Relaxed point defects in Sm3IrPd2Sc3 (P-62m)

Each is one defect in a periodic cell, named by the atoms that it adds and removes. Nearby atoms may have rearranged, and its site needn't be the most stable one. Unless it was free, the lattice is the bulk crystal's, which may come from another functional.

One interstitial H atom (HIr2Pd4Sc6Sm6), relaxed in r2SCAN with the lattice free:
19
Lattice="-3.6056 -6.2449 0 7.2929 -0.0473 0 0 0 9.1439" pbc="T T T"
Sm -0.624 -6.211 0.008
Sm 2.227 -3.693 0.008
Ir -3.535 -6.124 0.066
Sc 1.941 -6.264 2.283
Sc -2.666 -4.619 2.283
Pd 0.073 -4.142 2.283
Pd 3.67 -2.055 2.283
Sc 0.898 -1.499 2.283
Ir -3.535 -6.124 4.499
Sm -0.624 -6.211 4.558
Sm 2.227 -3.693 4.558
Sm -1.43 -2.478 4.625
Sc -2.715 -4.703 6.855
Pd 0.113 -4.262 6.855
Pd 3.546 -2.081 6.855
H -1.099 -1.905 6.855
Sc 0.884 -1.552 6.855
Sc 5.508 -0.059 6.855
Sm -1.43 -2.478 9.084
